Relaxed structures: amorphous SiO2/HfO2 with an oxide layer of 75% Mg and 25% Po

Each slab has the added oxide between SiO2 below and HfO2 above. Learned potentials melted, quenched and relaxed it. DFT then relaxed only its middle, for up to 12 steps.

A slab (Hf24Mg6O106Po2Si24), relaxed in r2SCAN:
162
Lattice="10.5 0 0 0 10.5 0 0 0 28" pbc="T T F"
O 8.038 7.598 5.028
O 1.297 8.131 5.114
O 9.515 9.741 5.051
O 1.614 5.299 5.231
O 1.598 0.231 5.278
O 8.597 4.931 5.414
O 2.584 2.646 5.528
O 6.602 9.758 5.507
Si 0.568 9.525 5.611
Si 8.099 9.102 5.658
O 4.185 0.449 5.989
O 0.085 3.268 6.026
Si 1.607 3.85 6.036
Si 8.619 6.443 5.992
Si 1.216 6.733 5.954
Si 2.69 1.112 6.111
O 10.165 6.702 6.394
Si 9.147 3.828 6.489
Si 5.559 10.349 6.647
O 7.977 2.748 6.655
O 0.426 9.484 7.237
O 2.138 6.81 7.289
O 8.351 9.051 7.27
O 6.371 1.012 7.394
O 7.773 6.522 7.365
O 2.039 4.202 7.554
O 2.243 1.185 7.68
O 9.152 0.88 7.855
Si 7.746 1.691 7.851
O 5.19 9.317 7.879
O 9.245 4.48 7.998
Si 9.56 9.828 8.025
Si 2.451 5.575 8.302
Si 8.066 5.465 8.545
O 4.051 5.562 8.547
O 6.657 4.666 8.624
Si 2.413 1.125 9.262
O 7.373 1.964 9.433
Si 5.325 5.158 9.446
O 9.697 9.014 9.407
Si 4.766 9.523 9.42
O 3.494 10.478 9.544
O 1.66 5.802 9.635
O 8.662 6.435 9.787
O 3.018 2.456 9.937
O 1.009 0.78 9.994
O 6.134 10.091 10.047
O 4.149 8.271 10.291
O 5.782 6.361 10.446
O 4.934 4.033 10.502
Mg 2.031 7.423 10.506
Si 9.323 7.809 10.463
Si 6.624 1.046 10.564
Si 4.15 2.765 11.057
O 5.287 1.649 11.231
O 0.235 7.579 11.305
Si 4.705 7.135 11.402
O 8.22 8.579 11.413
Si 0.58 0.99 11.56
O 0.083 2.532 11.698
O 3.278 6.394 11.686
O 7.642 0.758 11.757
O 9.998 10.391 11.987
Si 8.469 9.944 12.272
O 8.496 4.265 12.363
O 1.873 0.605 12.473
O 3.482 3.093 12.475
Mg 2.508 4.76 12.453
Si 9.963 3.623 12.749
O 0.531 4.888 12.801
O 5.304 7.538 12.812
O 9.121 6.936 13.204
Hf 0.63 6.936 13.393
O 2.157 8.511 13.362
Po 7.606 5.762 13.476
O 8.068 9.861 13.818
Si 1.996 10.111 13.782
O 9.662 2.806 14.108
Mg 3.815 7.509 14.129
Mg 3.959 2.195 14.228
O 2.498 5.852 14.235
O 3.354 0.173 14.529
O 5.883 2.1 14.714
O 0.645 10.214 14.665
Hf 7.284 0.821 14.97
O 1.58 3.433 15.075
O 4.079 3.966 15.197
O 0.255 7.309 15.249
Si 2.63 4.634 15.392
O 8.164 5.464 15.361
O 4.725 8.144 15.742
Hf 10.403 2.715 15.954
O 8.55 1.614 16.236
Hf 4.248 9.99 16.412
O 6.436 10.491 16.52
Mg 5.214 3.124 16.597
Hf 9.63 6.438 16.647
Hf 0.438 9.751 16.607
O 2.326 9.151 16.706
O 4.136 1.468 16.914
O 2.361 5.225 16.861
O 8.162 7.786 16.914
O 0.741 1.221 16.962
O 10.076 4.391 17.001
Po 5.832 6.759 17.386
O 5.18 4.833 17.664
O 0.193 8.05 17.771
Hf 7.724 0.951 18.134
O 9.418 10.198 18.12
O 4.083 7.026 18.426
O 4.075 9.823 18.441
O 6.162 2.139 18.614
Hf 3.243 5.046 18.63
Hf 2.39 8.328 18.63
O 8.986 2.5 18.707
O 9.355 6.2 18.703
Hf 8.662 8.304 18.768
Mg 0.279 1.243 18.902
Hf 4.314 1.362 18.932
O 3.582 3.126 18.877
Hf 9.809 4.249 19.059
O 6.866 6.867 19.127
O 0.981 3.15 19.248
O 1.761 6.421 19.238
O 7.116 9.824 19.18
O 1.441 10.026 19.219
O 2.898 1.224 20.799
O 8.148 1.223 20.803
O 2.896 4.724 20.801
O 8.148 4.723 20.805
O 2.898 8.224 20.798
O 8.15 8.222 20.804
O 0.37 1.223 20.992
O 5.62 1.224 20.996
O 0.368 4.724 20.996
O 5.618 4.721 20.995
O 0.369 8.224 20.995
O 5.622 8.222 20.995
Hf 1.484 2.975 21.283
Hf 6.736 2.974 21.288
Hf 1.484 6.475 21.282
Hf 6.735 6.472 21.286
Hf 1.485 9.974 21.28
Hf 6.736 9.973 21.285
Hf 4.148 1.222 22.385
Hf 9.401 1.222 22.387
Hf 4.147 4.721 22.386
Hf 9.398 4.723 22.389
Hf 4.149 8.222 22.383
Hf 9.399 8.223 22.388
O 0.046 2.972 22.809
O 2.853 2.975 22.758
O 5.295 2.972 22.812
O 8.105 2.975 22.763
O 0.045 6.474 22.81
O 2.852 6.478 22.756
O 5.293 6.471 22.808
O 8.103 6.475 22.762
O 0.047 9.973 22.808
O 2.854 9.976 22.755
O 5.295 9.972 22.808
O 8.104 9.976 22.761

A slab (Hf24Mg6O106Po2Si24), relaxed in r2SCAN:
162
Lattice="10.5 0 0 0 10.5 0 0 0 29" pbc="T T F"
O 6.117 7.909 5.519
O 3.55 8.438 5.457
O 8.722 7.001 5.69
O 0.806 8.001 5.651
O 2.307 5.9 5.898
O 5.354 0.035 6.116
Si 2.321 7.546 6.079
Si 4.986 8.916 6.144
O 6.654 5.325 6.159
Si 7.18 6.887 6.249
O 6.625 2.439 6.521
Si 10.06 7.42 6.555
Si 6.469 0.862 7.041
O 7.717 10.283 6.985
O 0.992 3.598 7.092
Si 6.401 3.985 7.102
Si 1.484 5.181 7.147
O 0.138 6.085 7.316
O 9.618 8.591 7.607
O 4.889 4.062 7.671
O 7.299 7.582 7.735
O 2.421 7.739 7.694
O 4.834 8.659 7.75
Si 8.091 9.01 7.972
O 7.447 4.266 8.301
Si 1.266 2.675 8.427
O 2.571 5.163 8.372
O 0.709 1.144 8.539
Si 3.432 8.661 8.544
O 2.777 10.134 8.537
O 2.889 2.609 8.618
O 6.251 1.048 8.666
Si 3.678 4.028 8.738
Si 1.54 0.137 9.489
O 7.767 9.538 9.471
O 0.829 3.421 9.781
Si 7.69 4.712 9.839
O 3.485 7.884 9.928
O 0.523 9.444 9.903
Si 6.628 0.114 9.966
O 4.383 4.247 10.164
O 9.279 4.801 10.169
O 7.186 6.213 10.237
O 5.386 9.785 10.636
O 2.079 0.894 10.828
O 7.096 3.591 10.86
Si 10.224 3.682 10.893
O 9.379 2.322 11.146
O 7.175 0.987 11.2
O 9.382 7.598 11.248
Si 0.143 8.708 11.297
Si 2.977 7.369 11.357
Si 7.826 6.98 11.533
O 2.926 5.802 11.604
O 1.428 7.755 11.612
Si 7.842 2.371 11.674
Si 3.89 4.498 11.698
O 2.786 3.325 11.994
O 6.844 8.14 12.011
Si 5.454 8.936 12.041
Si 2.505 1.746 12.14
O 0.225 4.281 12.289
O 4.142 8.006 12.293
Mg 10.107 6.071 12.526
O 10.444 9.732 12.471
O 3.905 1.161 12.685
O 8.102 5.915 12.711
O 4.992 4.686 12.799
O 7.732 2.754 13.233
O 1.365 1.717 13.299
O 5.484 9.825 13.39
Mg 6.764 4.551 13.46
Si 4.153 0.116 13.878
Mg 1.099 3.651 13.959
O 0.529 6.597 14.033
O 2.792 9.726 14.128
Hf 0.483 0.051 14.225
O 9.342 0.881 14.694
O 9.934 8.868 15.172
Hf 8.261 2.471 15.333
Si 0.257 7.481 15.298
O 4.343 0.657 15.384
O 6.838 3.964 15.356
O 2.252 4.5 15.419
O 10.273 3.314 15.536
Po 3.439 6.336 15.578
O 1.762 7.948 15.927
O 1.33 0.395 16.042
O 7.185 1.004 16.038
Mg 8.521 10.048 16.137
O 5.31 5.842 16.28
Hf 2.974 9.777 16.257
O 4.366 8.18 16.454
O 10.281 6.617 16.581
Mg 5.498 1.106 16.887
Po 0.914 3.993 17.133
Hf 6.442 4.326 17.308
O 8.085 3.073 17.404
O 2.311 2.465 17.537
O 7.271 8.961 17.459
O 7.612 6.02 17.62
O 2.681 6.114 17.561
Hf 5.996 7.41 17.703
Mg 0.81 0.787 17.925
O 4.151 0.113 17.955
O 9.427 0.138 17.97
O 5.201 2.763 18.029
O 1.815 9.335 18.047
Hf 0.915 7.381 18.089
O 0.004 2.536 18.633
O 5.378 5.495 18.744
O 0.136 5.601 18.893
Hf 3.49 2.412 19.091
O 9.813 8.022 19.071
Hf 8.353 9.441 19.137
Hf 8.653 2.383 19.186
O 4.686 7.934 19.153
Hf 8.754 6.087 19.301
Hf 3.655 6.015 19.392
Hf 3.323 9.431 19.36
O 2.77 4.186 19.708
O 7.554 0.743 19.801
O 2.414 0.782 19.825
O 7.859 4.21 19.754
O 2.238 7.591 19.82
O 7.387 7.638 19.784
O 3.544 2.472 21.447
O 8.793 2.469 21.446
O 3.545 5.961 21.446
O 8.793 5.966 21.445
O 3.547 9.461 21.441
O 8.8 9.463 21.445
O 1.014 2.464 21.637
O 6.265 2.466 21.64
O 1.015 5.963 21.637
O 6.266 5.964 21.642
O 1.02 9.464 21.644
O 6.27 9.463 21.634
Hf 2.131 0.716 21.926
Hf 7.383 0.716 21.922
Hf 2.134 4.215 21.928
Hf 7.383 4.215 21.928
Hf 2.134 7.713 21.924
Hf 7.386 7.713 21.927
Hf 4.796 2.464 23.033
Hf 10.045 2.465 23.031
Hf 4.797 5.962 23.034
Hf 10.048 5.963 23.031
Hf 4.799 9.462 23.026
Hf 10.046 9.463 23.033
O 3.5 0.717 23.397
O 5.941 0.711 23.447
O 8.747 0.718 23.398
O 3.501 4.221 23.407
O 8.752 4.221 23.404
O 3.503 7.715 23.396
O 8.754 7.716 23.403
O 0.69 0.716 23.455
O 0.695 4.212 23.454
O 5.945 4.211 23.458
O 0.696 7.712 23.454
O 5.946 7.716 23.454

A slab (Hf24Mg6O106Po2Si24), relaxed in r2SCAN:
162
Lattice="10.5 0 0 0 10.5 0 0 0 28" pbc="T T F"
O 10.174 3.996 5.004
O 0.719 6.55 5.072
O 10.313 9.225 5.165
O 7.575 3.194 5.306
O 9.475 1.37 5.396
O 2.319 4.42 5.383
O 6.128 1.006 5.482
Si 0.816 5 5.637
Si 9.132 2.937 5.713
O 4.923 3.544 5.657
Si 0.765 8.012 5.776
O 2.261 8.677 5.836
O 4.152 6.164 5.925
Si 10.264 0.127 6.049
Si 6.217 2.586 5.983
O 5.412 8.695 6.059
O 3.888 0.28 6.236
Si 3.755 4.588 6.156
O 1.303 0.606 6.265
Si 5.433 10.312 6.377
Si 2.505 10.096 6.638
Si 4.936 7.294 6.802
O 0.504 5.069 7.235
O 6.242 6.45 7.249
O 9.269 3.171 7.317
O 0.287 7.834 7.32
O 9.679 10.195 7.512
O 6.409 2.52 7.609
O 3.454 4.271 7.719
O 8.171 8.088 7.67
O 6.099 10.469 7.859
Si 9.75 4.507 8.102
O 4.032 7.667 8.106
Si 9.619 8.668 8.07
O 8.523 5.543 8.228
Si 7.463 6.754 8.241
O 2.544 9.824 8.23
Si 6.594 1.3 8.67
O 8.143 1.093 9.066
Si 3.041 8.493 9.088
Si 3.475 4.272 9.343
O 10.144 3.966 9.549
O 0.239 1.332 9.608
O 2.184 3.294 9.578
O 9.61 9.26 9.626
O 1.693 7.79 9.739
O 7.003 6.902 9.768
Si 9.378 0.406 9.855
O 5.748 1.349 10.046
Si 0.707 2.842 9.993
O 3.526 5.773 9.989
O 4.721 3.599 10.095
O 4.06 8.445 10.374
Si 5.057 2.372 11.12
Si 4.045 6.932 11.059
Si 1.369 7.184 11.249
O 0.766 5.674 11.269
O 8.976 0.588 11.421
Si 7.039 6.612 11.375
O 0.706 2.917 11.617
O 5.432 6.56 11.77
O 7.824 5.318 11.878
O 0.318 8.185 11.938
O 3.772 1.877 11.966
O 2.78 7.083 12.08
O 7.648 7.966 12.069
O 6.022 2.753 12.359
Mg 2.032 1.822 12.693
Po 0.054 4.489 12.82
Si 9.22 1.198 12.91
O 0.316 0.713 13.118
O 9.023 2.825 13.083
Mg 7.29 3.921 13.096
Po 9.27 8.408 13.214
O 1.645 3.531 13.831
O 8.337 0.378 13.944
Mg 4.774 2.282 13.886
O 2.609 0.418 14.073
O 9.347 6.628 14.1
Si 1.08 0.092 14.472
O 0.801 8.982 14.641
O 4.008 3.922 14.875
O 6.851 4.46 14.929
O 1.914 5.854 14.873
O 5.404 0.889 15.132
Si 2.447 4.309 15.105
Mg 3.998 10.046 15.133
Mg 8.051 5.931 15.407
Mg 7.385 0.583 15.585
O 0.524 1.008 15.633
O 3.635 8.161 15.757
Hf 1.763 7.63 15.901
O 1.815 3.755 16.514
Hf 5.66 4.342 16.567
O 6.693 6.549 16.648
O 6.915 2.28 16.779
O 9.215 5.798 16.938
O 8.679 10.127 16.904
O 6.157 9.592 17.036
O 3.613 10.421 16.991
O 4.265 5.865 17.167
O 4.346 2.834 17.253
Hf 5.222 7.762 17.29
Hf 10.39 0.569 17.445
Hf 5.29 1.05 17.418
O 9.684 2.664 17.358
O 1.139 9.275 17.419
O 1.358 6.439 17.457
Hf 0.096 4.498 17.578
O 6.82 4.411 18.255
Hf 7.975 2.632 18.549
O 1.498 1.169 18.586
Hf 2.818 2.789 18.627
Hf 7.952 6.255 18.559
Hf 7.703 9.59 18.641
Hf 2.624 9.93 18.598
Hf 2.87 5.961 18.691
O 3.67 7.971 18.837
O 6.701 0.928 18.9
O 6.496 7.8 18.875
O 1.494 4.355 19.005
O 9.208 0.827 19.139
O 9.217 4.512 19.146
O 9.043 7.957 19.053
O 3.999 1.025 19.155
O 4.003 4.386 19.224
O 2.784 2.699 20.762
O 8.035 2.701 20.767
O 2.776 6.185 20.765
O 8.026 6.186 20.767
O 2.783 9.689 20.764
O 8.035 9.689 20.765
O 0.059 2.691 20.957
O 5.309 2.695 20.959
O 0.052 6.188 20.961
O 5.302 6.194 20.966
O 0.059 9.686 20.953
O 5.305 9.69 20.96
Hf 4.194 0.944 21.248
Hf 9.445 0.938 21.247
Hf 9.44 7.937 21.249
Hf 4.188 4.442 21.252
Hf 9.435 4.438 21.253
Hf 4.188 7.941 21.252
Hf 1.526 2.69 22.345
Hf 6.777 2.694 22.349
Hf 1.521 6.186 22.349
Hf 1.525 9.686 22.345
Hf 6.775 9.691 22.347
Hf 6.772 6.191 22.352
O 2.817 0.942 22.713
O 8.068 0.943 22.714
O 2.812 4.44 22.723
O 8.062 4.442 22.728
O 2.813 7.939 22.72
O 8.065 7.939 22.718
O 0.378 0.936 22.772
O 5.628 0.942 22.775
O 0.371 4.438 22.779
O 5.621 4.442 22.781
O 0.374 7.939 22.777
O 5.624 7.945 22.782

A slab (Hf24Mg6O106Po2Si24), relaxed in r2SCAN:
162
Lattice="10.5 0 0 0 10.5 0 0 0 29" pbc="T T F"
O 3.506 0.895 5.429
O 6.03 0.002 5.556
O 0.724 1.404 5.579
O 8.492 1.073 5.657
O 3.828 8.836 5.868
Si 4.524 10.298 6.092
Si 2.151 1.126 6.312
Si 9.848 1.529 6.436
O 1.508 7.546 6.429
Si 7.138 0.727 6.502
O 4.62 3.964 6.541
O 7.426 4.479 6.485
O 1.972 4.996 6.638
O 9.909 5.659 6.719
O 9.697 3.078 6.843
Si 2.565 8.672 6.912
O 1.912 10.171 7.034
O 6.497 2.115 7.072
Si 6.124 3.7 7.144
Si 0.924 6.165 7.103
O 2.488 2.455 7.208
Si 3.104 3.962 7.208
Si 8.919 4.444 7.191
O 4.598 0.019 7.73
O 9.974 0.565 7.749
O 7.571 10.186 7.685
O 3.237 8.404 8.386
Si 8.942 10.105 8.568
O 6.092 4.233 8.687
O 3.309 4.565 8.673
O 0.801 6.593 8.672
O 8.658 4.427 8.809
O 9.435 8.549 8.802
Si 4.135 9.627 9.015
Si 0.031 7.636 9.64
Si 7.343 4.096 9.707
O 3.043 10.446 9.914
O 8.757 0.292 10.024
O 5.349 9.319 10.034
O 4.665 6.076 10.142
Si 3.392 5.017 10.212
O 7.504 2.642 10.408
O 1.217 8.511 10.393
O 7.104 5.196 10.901
O 9.888 6.897 10.913
O 2.162 5.657 10.958
Si 8.392 1.454 11.107
O 3.93 3.726 11.138
Si 2.282 9.592 11.063
Si 5.757 6.056 11.306
Si 5.093 8.829 11.584
O 6.147 7.575 11.672
O 3.472 8.565 11.692
O 9.642 2.129 11.856
Mg 1.329 7.011 11.956
O 1.551 10.372 12.176
O 7.592 0.672 12.271
Mg 8.945 7.595 12.416
O 5.063 5.478 12.635
Si 4.196 4.095 12.695
O 5.541 9.798 12.797
Mg 0.32 1.019 12.915
Po 9.156 4.332 13.124
O 0.225 7.888 13.361
Si 7.049 10.121 13.363
O 5.201 3.083 13.497
O 2.834 4.381 13.499
O 7.867 8.747 13.499
O 8.428 6.106 13.621
O 1.398 2.164 13.949
O 7.761 3.396 14.261
O 0.319 4.559 14.296
Si 1.718 3.642 14.425
O 10.151 10.349 14.483
Si 6.187 3.586 14.698
Si 0.109 8.75 14.717
O 7.09 0.277 14.864
O 3.708 0.511 14.922
Mg 7.883 7.392 15.028
O 5.886 5.138 15.054
O 1.594 8.897 15.46
Mg 5.383 0.775 15.738
Po 1.987 0.594 15.776
O 9.525 8.175 15.794
O 2.38 3.563 15.901
O 3.87 6.948 15.857
O 5.869 2.692 16.005
Hf 8.894 0.539 16.147
O 9.824 2.253 16.148
Si 5.199 6.108 16.153
O 6.418 7.231 16.392
Hf 2.664 8.014 17.196
O 5.274 10.294 17.416
O 10.389 10.415 17.351
O 4.98 5.077 17.461
O 2.663 10.167 17.521
O 7.805 1.676 17.58
O 0.583 4.605 17.748
O 7.935 9.569 17.667
O 7.911 4.241 17.831
Hf 2.518 3.72 17.883
Mg 9.707 8.56 17.876
Hf 9.696 3.088 17.975
Hf 6.183 8.59 18.02
Hf 6.164 3.089 18.067
O 2.616 6.076 18.102
O 4.097 2.359 18.197
O 1.309 2.171 18.308
O 1.035 7.928 18.359
O 4.226 7.954 18.494
O 9.302 6.833 18.696
Hf 4.396 0.519 19.124
Hf 0.683 6.031 19.15
Hf 0.809 0.363 19.177
O 6.369 6.949 19.226
Hf 7.928 0.498 19.3
Hf 7.897 5.613 19.325
Hf 4.428 5.997 19.287
O 9.592 1.72 19.447
O 6.184 1.697 19.49
O 6.019 4.468 19.711
O 2.808 4.496 19.79
O 9.658 4.545 19.806
O 6.149 9.708 19.761
O 9.639 9.7 19.766
O 2.65 10.191 19.874
O 0.899 0.492 21.404
O 4.394 0.49 21.408
O 7.898 0.491 21.41
O 0.9 5.741 21.401
O 4.385 5.741 21.401
O 7.89 5.74 21.396
O 0.899 3.214 21.603
O 4.397 3.214 21.601
O 7.901 3.215 21.598
O 0.893 8.466 21.596
O 4.393 8.465 21.602
O 7.894 8.465 21.593
Hf 2.648 4.332 21.889
Hf 6.147 4.33 21.882
Hf 9.651 4.329 21.885
Hf 2.643 9.582 21.889
Hf 6.145 9.582 21.892
Hf 9.645 9.582 21.888
Hf 0.899 1.743 22.992
Hf 4.399 1.745 22.992
Hf 7.9 1.748 22.992
Hf 0.893 6.996 22.986
Hf 4.391 6.992 22.986
Hf 7.892 6.995 22.981
O 2.646 0.451 23.364
O 6.147 0.452 23.365
O 9.652 0.452 23.362
O 2.65 2.894 23.419
O 6.151 2.894 23.412
O 9.649 2.895 23.419
O 2.644 5.702 23.363
O 6.14 5.701 23.351
O 9.644 5.704 23.352
O 2.64 8.145 23.416
O 6.145 8.142 23.414
O 9.641 8.144 23.413

A slab (Hf24Mg6O106Po2Si24), relaxed in r2SCAN:
162
Lattice="10.5 0 0 0 10.5 0 0 0 28" pbc="T T F"
O 4.682 3.587 5.111
O 3.889 1.062 5.195
O 7.399 4.626 5.223
O 5.248 6.187 5.189
O 4.439 8.883 5.285
O 2.062 2.992 5.548
O 0.279 1.008 5.628
Si 5.783 4.693 5.606
Si 3.622 2.554 5.834
O 9.86 3.636 5.799
O 8.658 9.953 5.884
O 9.553 6.292 5.957
Si 5.192 7.603 5.983
Si 4.602 10.347 5.992
Si 0.587 2.57 6.12
Si 8.778 4.847 6.123
O 6.201 0.14 6.16
O 6.732 8.081 6.26
O 0.325 8.695 6.395
Si 10.162 10.208 6.425
Si 7.301 9.563 6.663
Si 10.303 7.266 7.049
O 5.727 4.439 7.199
O 4.367 7.405 7.354
O 3.867 2.398 7.454
O 4.069 10.345 7.538
O 0.714 2.523 7.735
O 8.222 4.952 7.67
O 1.017 6.368 7.665
O 10.142 0.188 7.979
O 9.318 7.638 8.293
O 7.586 9.566 8.265
Si 6.739 4.906 8.357
Si 4.22 1.172 8.48
Si 10.347 1.604 8.746
O 5.831 1.426 8.8
O 8.717 2.186 8.759
Si 4.479 6.776 8.827
O 3.206 5.782 9.041
O 5.971 6.103 9.04
Si 1.595 6.09 9.179
Si 8.458 8.593 9.261
Si 7.178 2.117 9.399
O 6.855 3.726 9.519
O 3.356 1.109 9.81
O 0.798 4.929 9.858
O 4.514 7.903 9.978
O 1.362 7.462 10.06
O 0.309 1.877 10.218
Mg 9.984 3.755 10.267
O 7.849 7.465 10.295
O 9.057 9.74 10.26
O 7.38 1.363 10.823
O 1.796 9.848 11.011
Si 2.909 0.479 11.227
Si 8.183 0.06 11.378
Si 1.463 8.295 11.418
Mg 5.101 8.704 11.614
O 7.127 9.458 11.988
O 7.777 5.167 12.096
O 4.195 10.493 12.131
O 2.322 1.61 12.244
Mg 0.352 1.834 12.186
O 9.833 3.495 12.153
Po 8.085 7.397 12.331
O 2.758 7.846 12.338
O 0.139 8.322 12.347
O 9.264 0.619 12.431
Po 5.419 4.912 12.459
O 6.045 7.175 12.758
O 5.071 2.96 13.001
Si 8.811 4.293 13.091
O 3.59 5.473 13.183
Hf 3.949 1.559 13.631
Mg 10.323 9.774 13.562
Si 2.973 6.921 13.673
O 9.471 5.485 13.931
O 7.982 3.162 13.954
O 0.395 1.06 14.257
Mg 8.739 1.321 14.349
O 6.066 5.022 14.427
O 1.601 6.657 14.433
O 8.623 9.827 14.488
O 4.094 7.688 14.557
O 5.092 0.868 15.038
O 2.659 2.374 15.045
O 7.893 7.403 15.031
Hf 5.848 6.979 15.147
O 0.246 3.444 15.254
Si 1.055 2.065 15.357
Hf 0.353 5.493 15.432
Si 7.964 8.923 15.613
Hf 6.891 3.402 15.741
O 6.333 8.997 15.921
O 7.918 1.651 16.167
Mg 3.189 3.59 16.645
O 2.948 9.882 16.551
O 8.063 4.502 16.746
Hf 4.89 10.249 16.656
O 0.98 1.427 16.846
O 5.159 3.464 16.849
O 1.9 5.002 16.796
O 5.257 6.241 16.814
O 10.324 6.542 16.962
O 8.72 9.396 16.981
Si 2.751 9.199 18.029
O 5.109 1.015 18.065
Hf 8.529 1.098 18.066
O 1.661 8.054 18.2
O 4.279 8.552 18.163
Hf 1.306 6.117 18.334
O 2.986 2.738 18.503
O 9.826 2.628 18.577
O 7.205 2.51 18.689
Hf 8.441 4.216 18.684
Hf 5.087 6.706 18.68
Hf 1.3 1.647 18.767
Hf 5.134 2.83 18.756
O 6.954 7.5 18.762
Hf 8.423 8.645 18.826
O 7.286 10.26 19.011
O 10.072 0.056 19.122
O 3.294 5.713 19.138
O 2.588 10.485 19.051
O 6.473 4.963 19.188
O 10.115 5.306 19.224
O 1.422 3.776 20.817
O 4.921 3.775 20.816
O 8.416 3.777 20.819
O 1.431 9.026 20.813
O 4.933 9.025 20.817
O 8.427 9.028 20.813
O 1.424 1.055 21.006
O 4.925 1.054 21.013
O 8.424 1.058 21.01
O 1.425 6.304 21.011
O 4.928 6.305 21.013
O 8.426 6.305 21.011
Hf 3.175 5.191 21.297
Hf 6.674 5.19 21.301
Hf 10.174 5.191 21.299
Hf 3.175 10.441 21.296
Hf 6.675 10.441 21.299
Hf 10.174 10.443 21.292
Hf 1.422 2.527 22.4
Hf 4.921 2.529 22.402
Hf 8.421 2.527 22.403
Hf 1.428 7.779 22.398
Hf 4.93 7.778 22.403
Hf 8.428 7.778 22.4
O 3.169 1.383 22.822
O 6.673 1.38 22.827
O 10.174 1.38 22.823
O 3.17 3.826 22.774
O 6.665 3.823 22.777
O 10.167 3.823 22.773
O 3.177 6.635 22.822
O 6.679 6.631 22.828
O 10.179 6.632 22.827
O 3.179 9.077 22.774
O 6.681 9.074 22.776
O 10.178 9.074 22.765

A slab (Hf24Mg6O106Po2Si24), relaxed in r2SCAN:
162
Lattice="10.5 0 0 0 10.5 0 0 0 29" pbc="T T F"
O 6.951 3.549 5.499
O 6.337 0.711 5.569
O 8.089 6.135 5.824
O 4.456 2.57 5.869
O 9.718 8.455 5.881
Si 6.037 2.273 6.01
O 1.895 8.942 6.033
O 7.079 8.586 6.051
O 0.237 0.528 6.176
Si 8.378 7.651 6.416
O 2.039 2.406 6.506
Si 7.242 4.876 6.471
Si 0.393 9.435 6.475
O 4.548 9.423 6.54
Si 6.135 9.835 6.49
O 3.613 6.975 6.56
O 5.799 5.492 6.865
Si 3.227 8.515 6.888
O 9.952 2.892 6.997
Si 0.662 1.818 7.082
Si 3.451 2.865 7.125
O 3.433 4.455 7.407
Si 4.321 5.8 7.431
O 6.229 2.314 7.608
O 8.01 4.345 7.816
O 8.595 7.397 8.004
O 6.647 10.227 7.987
O 0.296 9.447 8.088
Si 8.977 3.139 8.279
O 3.767 2.085 8.542
O 2.76 8.645 8.462
Si 6.831 1.205 8.608
O 0.946 1.65 8.693
O 8.358 1.677 8.71
O 4.397 6.359 8.927
Si 1.286 8.733 9.149
O 0.512 7.299 9.326
Si 9.366 7.525 9.445
Si 2.329 1.266 9.507
O 9.389 3.501 9.884
O 6.026 1.291 9.963
O 1.78 10.157 9.966
O 9.065 8.95 10.17
Si 4.849 6.726 10.436
O 8.985 6.308 10.452
O 6.486 6.732 10.477
O 4.433 8.263 10.833
O 2.524 1.924 10.906
Si 8.637 3.29 11.317
Si 7.663 6.048 11.307
O 7.386 4.392 11.394
Si 6.381 1.21 11.515
O 7.951 1.783 11.578
O 4.383 5.713 11.58
Po 9.838 10.273 11.585
O 5.939 10.211 11.947
O 0.782 8.925 12.033
Si 4.753 9.122 12.166
O 5.472 2.195 12.339
Mg 5.259 4.124 12.281
Mg 3.542 1.647 12.416
O 9.558 3.53 12.638
O 3.317 9.9 12.594
O 7.826 6.512 12.857
O 8.588 9.648 12.924
Si 2.001 8.896 13.102
O 3.544 3.485 13.17
O 2.521 7.445 13.283
O 5.299 8.131 13.339
Mg 4.064 6.413 13.545
O 10.261 1.219 13.688
O 5.739 5.279 13.924
Si 9.808 2.709 14.06
Si 7.142 5.986 14.242
Mg 8.658 0.27 14.476
O 1.338 9.552 14.473
Si 3.693 3.628 14.725
O 4.831 10.459 14.749
O 8.35 2.302 14.869
O 8.174 4.894 14.914
O 0.151 3.574 15.165
O 3.173 5.08 15.17
Hf 5.739 8.748 15.24
O 2.632 2.504 15.406
O 5.029 2.952 15.425
O 7.126 7.138 15.42
O 7.338 10.113 15.715
Mg 9.961 5.267 15.782
O 4.27 7.484 15.773
Hf 4.075 1.119 16.041
Si 1.491 9.114 16.022
O 1.443 7.497 16.09
Po 7.32 3.436 16.343
O 2.788 10.008 16.531
Hf 2.934 6.386 16.685
Hf 1.649 3.279 17.043
O 0.812 5.173 17.235
O 0.455 9.45 17.247
O 5.601 1.118 17.344
O 8.664 5.057 17.427
O 5.995 5.312 17.414
O 0.542 1.704 17.462
O 8.452 8.569 17.529
O 5.907 8.695 17.47
Hf 7.308 10.355 17.701
O 8.193 1.955 17.777
Hf 7.322 6.881 17.773
O 3.099 1.936 17.922
O 3.231 4.537 17.855
Mg 1.892 0.253 18.139
O 3.606 7.027 18.535
Hf 4.77 5.162 18.949
Hf 9.927 8.714 18.932
Hf 9.832 1.596 19.022
Hf 10.167 5.402 18.972
Hf 4.657 1.477 19.108
Hf 4.634 8.649 19.075
O 8.74 6.845 19.217
O 3.484 10.236 19.203
O 8.713 10.389 19.188
O 0.344 3.467 19.422
O 5.557 3.346 19.475
O 6.017 6.929 19.49
O 0.734 7.024 19.463
O 6.023 10.395 19.522
O 0.637 10.491 19.582
O 4.727 1.68 21.162
O 9.978 1.679 21.155
O 4.728 5.179 21.162
O 9.978 5.18 21.156
O 4.729 8.679 21.161
O 9.979 8.679 21.157
O 2.006 1.674 21.357
O 7.253 1.675 21.357
O 2.006 5.175 21.355
O 7.254 5.176 21.356
O 2.007 8.675 21.353
O 7.256 8.674 21.357
Hf 0.893 3.425 21.64
Hf 6.142 3.425 21.645
Hf 0.893 6.925 21.639
Hf 6.142 6.925 21.645
Hf 0.894 10.425 21.64
Hf 6.143 10.424 21.646
Hf 3.478 1.673 22.746
Hf 8.731 1.674 22.741
Hf 3.478 5.174 22.746
Hf 8.73 5.174 22.742
Hf 3.478 8.673 22.744
Hf 8.731 8.673 22.743
O 4.774 3.426 23.12
O 10.025 3.426 23.112
O 4.774 6.928 23.119
O 10.026 6.927 23.114
O 4.774 10.426 23.118
O 10.025 10.428 23.113
O 2.333 3.425 23.168
O 7.585 3.425 23.168
O 2.332 6.924 23.167
O 7.585 6.924 23.17
O 2.333 10.424 23.168
O 7.585 10.424 23.169
